Relaxed structures from a DFT study of the aqueous equilibrium [TiO(C3H2O4)(H2O)3] + C3H4O4 ⇌ [Ti(C3H3O4)2(OH)2(H2O)] + H2O; ligand, in any protonation state: malonate

They can include metastable forms and fragments. Learned potentials proposed many of the starting structures.

A dissolved species (6 C, 10 H, 11 O and 1 Ti atoms, singlet), relaxed in B3LYP-D4 in a continuum of water:
28
pbc="F F F"
Ti 0.127 -0.724 -0.284
O 0.007 3.077 -1.34
C 0.742 3.647 -0.549
O 1.393 4.76 -0.861
C 1.015 3.218 0.875
C 0.313 1.924 1.226
O 0.786 0.868 0.632
O -0.651 1.897 1.995
H 0.692 4.028 1.544
H 2.104 3.097 0.991
O 0.931 -2.024 0.823
C 0.715 -3.286 1.124
O 1.177 -3.793 2.135
C -0.086 -4.095 0.123
C -1.199 -3.394 -0.64
O -1.031 -2.127 -0.918
O -2.184 -4.017 -1.019
H -0.481 -4.995 0.608
H 0.64 -4.428 -0.644
O 1.333 -0.673 -1.61
O -1.458 -0.516 1.192
O -1.11 0.587 -1.428
H 1.187 5.025 -1.779
H 1.637 0.073 -2.153
H -1.396 0.357 1.658
H -2.375 -0.632 0.899
H -2.048 0.623 -1.178
H -0.779 1.522 -1.423

A dissolved species (6 C, 8 H, 10 O and 1 Ti atoms, singlet), relaxed in B3LYP-D4 in a continuum of water:
25
pbc="F F F"
Ti 0.063 -0.024 -0.037
O -0.864 -1.393 -1.011
C -1.594 -2.431 -0.665
O -2.276 -3.04 -1.476
C -1.513 -2.861 0.79
C -1.472 -1.754 1.824
O -0.8 -0.662 1.488
O -1.997 -1.862 2.917
H -2.329 -3.553 1.024
H -0.559 -3.412 0.896
O 1.342 1.192 0.717
C 1.458 2.501 0.743
O 2.253 3.065 1.481
C 0.582 3.278 -0.226
C -0.837 2.779 -0.406
O -1.005 1.466 -0.383
O -1.775 3.533 -0.594
H 0.568 4.339 0.046
H 1.065 3.188 -1.217
O 1 0.246 -1.923
O 1.63 -1.414 0.33
H 1.124 -0.531 -2.494
H 1.826 0.759 -1.956
H 2.547 -1.114 0.209
H 1.563 -2.293 -0.08

A dissolved species (6 C, 10 H, 11 O and 1 Ti atoms, singlet), relaxed in B3LYP-D4 in a continuum of water:
28
pbc="F F F"
Ti -0.694 1.304 0.002
O 1.231 0.443 -0.533
C 2.357 0.943 -0.501
O 3.412 0.271 -0.895
C 2.659 2.322 -0.001
C 1.562 3.354 -0.232
O 0.33 2.945 -0.153
O 1.858 4.525 -0.442
H 3.612 2.678 -0.408
H 2.782 2.23 1.095
O -1.068 -0.622 0.415
C -1.302 -1.644 -0.324
O -1.394 -1.596 -1.568
C -1.448 -2.956 0.42
C -1.923 -4.173 -0.356
O -2.186 -5.221 0.212
O -2.027 -4.069 -1.671
H -2.111 -2.812 1.286
H -0.459 -3.205 0.843
O -2.15 2.046 0.798
O 0.251 1.106 1.995
O -1.282 1.107 -1.681
H -0.037 0.34 2.518
H -1.795 -3.125 -1.932
H 3.161 -0.633 -1.176
H 0.177 1.877 2.582
H -2.139 2.392 1.705
H -1.375 0.176 -2

A dissolved species (6 C, 8 H, 10 O and 1 Ti atoms, singlet), relaxed in B3LYP-D4 in a continuum of water:
25
pbc="F F F"
Ti 0.354 -0.68 0.423
O -1.3 0.306 1.287
C -2.463 0.438 0.885
O -3.336 1.137 1.559
C -3.009 -0.195 -0.357
C -2.006 -0.487 -1.462
O -0.78 -0.758 -1.094
O -2.358 -0.512 -2.631
H -3.42 -1.173 -0.042
H -3.848 0.393 -0.748
O 1.929 -1.23 -0.5
C 2.807 -0.641 -1.283
O 3.826 -1.216 -1.643
C 2.476 0.761 -1.75
C 1.857 1.688 -0.714
O 0.998 1.165 0.111
O 2.138 2.885 -0.701
H 3.363 1.227 -2.192
H 1.718 0.649 -2.548
O -0.012 -2.261 1.192
O 1.295 -0.243 2.271
H -2.942 1.493 2.382
H 0.235 -2.763 1.984
H 0.999 -0.673 3.09
H 1.48 0.688 2.48

A dissolved species with 12 outer waters (6 C, 34 H, 23 O and 1 Ti atoms, singlet), relaxed in B3LYP-D4 in a continuum of water:
64
pbc="F F F"
Ti -0.958 0.524 -0.834
O 1.019 -0.002 -1.367
C 1.986 0.696 -1.722
O 3.146 0.181 -1.953
C 1.86 2.176 -1.931
C 0.995 2.898 -0.91
O -0.009 2.28 -0.394
O 1.276 4.072 -0.622
H 1.362 2.307 -2.91
H 2.845 2.649 -1.995
O -1.393 -1.381 -1.079
C -1.181 -2.63 -0.939
O -0.711 -3.35 -1.845
C -1.582 -3.254 0.383
C -0.893 -4.544 0.771
O -0.854 -4.924 1.934
O -0.365 -5.275 -0.192
H -2.661 -3.482 0.31
H -1.476 -2.531 1.196
O -2.459 1.078 -0.008
O -0.114 -0.171 1.051
O -1.295 0.968 -2.54
H -0.807 -0.398 1.735
H -0.428 -4.751 -1.048
H 3.123 -0.88 -1.824
H 0.55 0.415 1.512
H -2.575 1.447 0.919
H -0.734 0.655 -3.308
O -0.377 3.272 2.192
H -0.178 4.233 2.128
H -0.367 2.976 1.254
O 3.553 5.43 -1.462
H 2.766 4.915 -1.173
H 4.204 5.296 -0.757
O 1.085 -2.434 -3.66
H 1.177 -3.092 -4.366
H 0.35 -2.762 -3.085
O -1.401 -3.161 4.034
H -0.584 -3.132 4.554
H -1.211 -3.786 3.297
O -2.021 -0.765 2.846
H -1.804 -1.602 3.326
H -2.808 -0.969 2.289
O -2.73 1.934 2.507
H -2.456 1.085 2.91
H -1.93 2.508 2.555
O -4.083 -1.032 0.985
H -3.614 -0.346 0.463
H -4.911 -0.609 1.257
O 0.331 5.806 1.327
H 0.671 5.247 0.591
H 1.118 6.218 1.713
O 1.547 -2.446 0.63
H 0.992 -1.65 0.786
H 2.043 -2.576 1.451
O 3.005 -2.299 -1.682
H 2.36 -2.484 -2.408
H 2.488 -2.402 -0.841
O 1.62 1.407 2.351
H 1.006 2.169 2.479
H 1.806 1.072 3.241
O 0.284 0.071 -4.506
H -0.164 -0.027 -5.36
H 0.569 -0.842 -4.255

A dissolved species with 12 outer waters (6 C, 34 H, 23 O and 1 Ti atoms, singlet), relaxed in B3LYP-D4 in a continuum of water:
64
pbc="F F F"
Ti -0.676 1.044 -0.563
O 1.313 0.42 -0.999
C 2.347 1.051 -1.282
O 3.491 0.461 -1.365
C 2.338 2.524 -1.587
C 1.296 3.353 -0.853
O 0.207 2.766 -0.476
O 1.482 4.557 -0.669
H 2.096 2.613 -2.663
H 3.336 2.955 -1.446
O -1.024 -0.913 -0.481
C -0.84 -1.88 -1.301
O -0.629 -1.732 -2.522
C -0.873 -3.253 -0.668
C -0.792 -4.463 -1.575
O -0.885 -5.598 -1.124
O -0.605 -4.263 -2.864
H -1.77 -3.344 -0.038
H -0.022 -3.308 0.031
O -2.224 1.727 0.127
O 0.052 0.599 1.397
O -1.061 1.016 -2.356
H -0.585 0.053 1.958
H -0.561 -3.267 -3.024
H 3.408 -0.58 -1.119
H 0.31 1.392 1.949
H -2.178 2.394 0.866
H -0.897 0.164 -2.812
O 1.796 -1.674 1.505
H 1.145 -2.318 1.866
H 1.286 -0.844 1.402
O 0.578 2.787 2.812
H -0.307 3.196 2.643
H 0.616 2.637 3.768
O -0.903 3.446 -3.608
H -1.262 3.393 -4.506
H -0.907 2.517 -3.273
O -0.154 -3.305 2.686
H 0.093 -3.505 3.601
H -0.442 -4.171 2.3
O -1.123 5.57 0.133
H -1.689 5.145 -0.557
H -0.211 5.292 -0.1
O -3.803 -0.313 1.251
H -3.313 0.399 0.781
H -4.012 -0.963 0.563
O -1.58 -0.902 2.813
H -1.214 -1.809 2.708
H -2.409 -0.86 2.282
O 3.26 -1.946 -0.745
H 4.131 -2.344 -0.499
H 2.708 -1.937 0.082
O -0.968 -5.723 1.671
H -0.937 -5.738 0.687
H -0.379 -6.44 1.952
O -1.847 3.702 1.958
H -2.552 4.03 2.536
H -1.605 4.459 1.356
O -2.722 4.132 -1.616
H -2.7 3.299 -1.108
H -2.127 3.956 -2.382
O 5.713 -3.026 -0.16
H 5.675 -3.98 0.015
H 6.11 -2.649 0.642

A dissolved species with 12 outer waters (6 C, 34 H, 23 O and 1 Ti atoms, singlet), relaxed in B3LYP-D4 in a continuum of water:
64
pbc="F F F"
Ti 0.715 -1.121 1.097
O -0.194 2.626 0.946
C 0.431 3.14 1.875
O 0.935 4.344 1.82
C 0.669 2.466 3.212
C 0.286 1.003 3.223
O 0.998 0.248 2.431
O -0.635 0.572 3.917
H 0.097 3.017 3.974
H 1.738 2.567 3.459
O 1.665 -2.527 1.995
C 1.658 -3.828 1.936
O 2.582 -4.5 2.397
C 0.444 -4.498 1.323
C -0.222 -3.811 0.143
O -0.072 -2.533 0.01
O -0.91 -4.468 -0.646
H -0.322 -4.536 2.12
H 0.683 -5.535 1.058
O 1.933 -0.627 -0.081
O -1.023 -1.664 2.397
O -0.737 0.101 0.212
H 0.756 4.822 0.927
H 1.87 -0.608 -1.108
H -1.083 -0.986 3.11
H -1.873 -1.62 1.906
H -1.677 -0.239 0.356
H -0.667 1.046 0.501
O 4.67 -1.015 0.709
H 4.679 -1.666 1.445
H 3.728 -0.908 0.473
O 4.795 -2.857 2.838
H 5.586 -3.413 2.771
H 4.037 -3.479 2.733
O -0.821 2.166 -3.839
H -1.698 2.507 -4.069
H -0.984 1.26 -3.498
O -2.534 -2.575 -1.861
H -1.968 -3.319 -1.541
H -3.239 -2.98 -2.387
O -3.745 1.037 -2.473
H -3.574 1.969 -2.677
H -2.86 0.614 -2.485
O -4.994 0.583 -0.075
H -4.959 1.385 0.469
H -4.571 0.834 -0.934
O -1.143 -0.267 -2.517
H -0.934 -0.048 -1.583
H -1.592 -1.142 -2.455
O -2.995 -1.162 0.513
H -2.945 -1.702 -0.311
H -3.776 -0.563 0.396
O 0.546 3.26 -1.751
H 0.234 2.875 -0.908
H -0.063 2.932 -2.459
O 2.745 1.985 -2.807
H 2.006 2.499 -2.396
H 2.863 2.375 -3.686
O 0.622 5.603 -0.409
H -0.212 6.097 -0.453
H 0.534 4.869 -1.069
O 1.709 -0.525 -2.635
H 2.066 0.382 -2.817
H 0.738 -0.461 -2.765

A dissolved species with 12 outer waters (6 C, 34 H, 23 O and 1 Ti atoms, singlet), relaxed in B3LYP-D4 in a continuum of water:
64
pbc="F F F"
Ti 1.01 -1.282 1.112
O -0.129 2.536 0.741
C 0.75 3.145 1.356
O 1.191 4.32 1.009
C 1.403 2.596 2.608
C 0.939 1.183 2.885
O 1.509 0.262 2.163
O 0.047 0.94 3.701
H 1.143 3.258 3.447
H 2.494 2.624 2.469
O 1.951 -2.602 2.146
C 2.122 -3.895 2.042
O 2.704 -4.546 2.902
C 1.61 -4.555 0.772
C 0.306 -4.037 0.195
O 0.028 -2.785 0.339
O -0.446 -4.799 -0.429
H 1.55 -5.64 0.912
H 2.377 -4.362 -0.001
O 2.175 -1.166 -0.242
O -0.617 -1.476 2.571
O -0.317 -0.094 0.092
H 0.83 4.636 0.087
H 1.852 -1.38 -1.185
H -0.649 -0.684 3.149
H -1.532 -1.635 2.217
H -1.193 -0.388 -0.321
H -0.361 0.857 0.34
O 2.998 1.359 -1.185
H 2.706 0.555 -0.699
H 3.853 1.107 -1.568
O -2.552 -0.867 -0.943
H -2.99 -1.15 -0.109
H -2.997 -0.044 -1.271
O -2.087 2.833 3.587
H -1.353 2.198 3.705
H -2.042 3.067 2.647
O 2.963 4.079 -2.105
H 3.116 3.949 -3.054
H 2.927 3.175 -1.731
O 0.903 1.181 -3.017
H 1.176 1.498 -3.891
H 1.687 1.324 -2.434
O -3.113 -4.422 0.354
H -3.687 -4.377 -0.427
H -2.208 -4.556 -0.006
O 1.229 -1.585 -2.639
H 0.347 -2.031 -2.586
H 1.031 -0.654 -2.888
O -3.07 -1.973 1.517
H -3.832 -1.882 2.109
H -3.117 -2.897 1.152
O -3.442 1.476 -1.976
H -4.076 1.982 -1.444
H -2.604 2.005 -1.95
O -1.267 -2.812 -2.491
H -1.117 -3.544 -1.863
H -1.781 -2.152 -1.975
O 0.556 5.086 -1.338
H 1.417 4.793 -1.734
H -0.096 4.436 -1.684
O -1.042 2.824 -1.875
H -0.387 2.248 -2.338
H -0.796 2.739 -0.929
